Relaxed point defects in InMg5Sb4 (Cm)

Each is one defect in a periodic cell, named by the atoms that it adds and removes. Nearby atoms may have rearranged, and its site needn't be the most stable one. Unless it was free, the lattice is the bulk crystal's, which may come from another functional.

One interstitial H atom (HIn3Mg15Sb12), relaxed in r2SCAN with the lattice free:
31
Lattice="-8.06 -0.0481 0.1552 -12.0484 6.9888 0.1874 0.4079 0.096 -14.9876" pbc="T T T"
In -7.293 0.083 -14.825
Mg -7.882 4.329 -14.695
Mg -13.956 6.95 -13.563
Sb -16.743 6.914 -13.041
Sb -12.815 4.475 -12.909
Sb -8.853 2.377 -12.845
Mg -6.106 2.261 -12.144
Mg -10.142 4.718 -12.029
In -16.814 6.951 -10.134
Mg -8.784 2.385 -9.962
Mg -12.791 4.561 -9.998
Sb -14.133 6.983 -9.337
Sb -6 2.277 -9.148
Sb -10.038 4.746 -9.049
H -14.724 6.94 -7.709
In -7.687 0.006 -7.396
Mg -4.248 2.356 -6.829
Mg -8.241 4.737 -6.764
Sb -9.516 2.379 -5.522
Sb -13.556 4.648 -5.382
Sb -5.352 0.032 -5.329
Mg -2.642 0.071 -4.554
Mg -6.795 2.383 -4.472
Mg -10.811 4.702 -4.455
Mg -9.412 2.34 -2.546
Mg -5.411 0.025 -2.438
Mg -13.471 4.732 -2.371
Sb -2.742 0.137 -1.655
Sb -6.718 2.457 -1.58
Sb -10.713 4.642 -1.584
Mg -12.044 2.527 0.176
